Relaxed crystal structures

ZrPd3Si3 (Cmcm), relaxed in r2SCAN:
{"group": "Cmcm", "cell": {"a": 3.802, "b": 15.601, "c": 7.116}, "sites": [["Zr", "4c", 0, 0.0098, 0.25], ["Pd", "4c", 0, 0.6598, 0.25], ["Pd", "8f", 0, 0.1763, 0.5535], ["Si", "4c", 0, 0.2619, 0.25], ["Si", "8f", 0, 0.4262, 0.0294]]}

Li3ZrPd4 (Im-3m), relaxed in r2SCAN:
{"group": "Im-3m", "cell": {"a": 6.179}, "sites": [["Zr", "2a", 0, 0, 0], ["Li", "6b", 0, 0.5, 0.5], ["Pd", "8c", 0.25, 0.25, 0.25]]}

Zr2Pd2GaSb (R3m), relaxed in r2SCAN:
{"group": "R3m", "cell": {"a": 4.416, "c": 21.803}, "sites": [["Sb", "3a", 0, 0, 0], ["Pd", "3a", 0, 0, 0.1257], ["Zr", "3a", 0, 0, 0.244], ["Ga", "3a", 0, 0, 0.4986], ["Pd", "3a", 0, 0, 0.6222], ["Zr", "3a", 0, 0, 0.7539]]}

Zr3Pd3BeSb2 (P3m1), relaxed in r2SCAN:
{"group": "P3m1", "cell": {"a": 4.408, "c": 10.94}, "sites": [["Sb", "1a", 0, 0, 0], ["Pd", "1a", 0, 0, 0.2462], ["Zr", "1a", 0, 0, 0.4738], ["Be", "1b", "1/3", "2/3", 0.3247], ["Pd", "1b", "1/3", "2/3", 0.5685], ["Zr", "1b", "1/3", "2/3", 0.8229], ["Sb", "1c", "2/3", "1/3", 0.6539], ["Pd", "1c", "2/3", "1/3", 0.9086], ["Zr", "1c", "2/3", "1/3", 0.1773]]}

Zr2Pd3GaSb (R3m), relaxed in r2SCAN:
{"group": "R3m", "cell": {"a": 4.531, "c": 22.177}, "sites": [["Sb", "3a", 0, 0, 0], ["Pd", "3a", 0, 0, 0.1312], ["Zr", "3a", 0, 0, 0.2477], ["Pd", "3a", 0, 0, 0.3817], ["Ga", "3a", 0, 0, 0.5043], ["Pd", "3a", 0, 0, 0.622], ["Zr", "3a", 0, 0, 0.7623]]}

Zr3Pd3Ga2Te (P3m1), relaxed in r2SCAN:
{"group": "P3m1", "cell": {"a": 4.398, "c": 10.935}, "sites": [["Te", "1a", 0, 0, 0], ["Pd", "1a", 0, 0, 0.2523], ["Zr", "1a", 0, 0, 0.4935], ["Ga", "1b", "1/3", "2/3", 0.3313], ["Pd", "1b", "1/3", "2/3", 0.5738], ["Zr", "1b", "1/3", "2/3", 0.8056], ["Ga", "1c", "2/3", "1/3", 0.653], ["Pd", "1c", "2/3", "1/3", 0.9044], ["Zr", "1c", "2/3", "1/3", 0.1788]]}

Zr2Pd2GaSb (R3m), relaxed in r2SCAN:
{"group": "R3m", "cell": {"a": 4.425, "c": 43.605}, "sites": [["Sb", "3a", 0, 0, 0], ["Pd", "3a", 0, 0, 0.0618], ["Zr", "3a", 0, 0, 0.1225], ["Sb", "3a", 0, 0, 0.2465], ["Pd", "3a", 0, 0, 0.3103], ["Zr", "3a", 0, 0, 0.3773], ["Ga", "3a", 0, 0, 0.4957], ["Pd", "3a", 0, 0, 0.5593], ["Zr", "3a", 0, 0, 0.6225], ["Ga", "3a", 0, 0, 0.7486], ["Pd", "3a", 0, 0, 0.8092], ["Zr", "3a", 0, 0, 0.8677]]}

Zr3Pd3Ga2Sb (P3m1), relaxed in r2SCAN:
{"group": "P3m1", "cell": {"a": 4.382, "c": 10.941}, "sites": [["Sb", "1a", 0, 0, 0], ["Pd", "1a", 0, 0, 0.2513], ["Zr", "1a", 0, 0, 0.4933], ["Ga", "1b", "1/3", "2/3", 0.3336], ["Pd", "1b", "1/3", "2/3", 0.5787], ["Zr", "1b", "1/3", "2/3", 0.8195], ["Ga", "1c", "2/3", "1/3", 0.6619], ["Pd", "1c", "2/3", "1/3", 0.909], ["Zr", "1c", "2/3", "1/3", 0.1744]]}

Zr2Pd2In (P42/mnm), relaxed in r2SCAN:
{"group": "P4_2/mnm", "cell": {"a": 7.484, "c": 6.875}, "sites": [["Zr", "4f", 0.3454, 0.3454, 0], ["Zr", "4g", 0.1856, 0.8144, 0], ["Pd", "8j", 0.1293, 0.1293, 0.2184], ["In", "4d", 0, 0.5, 0.25]]}
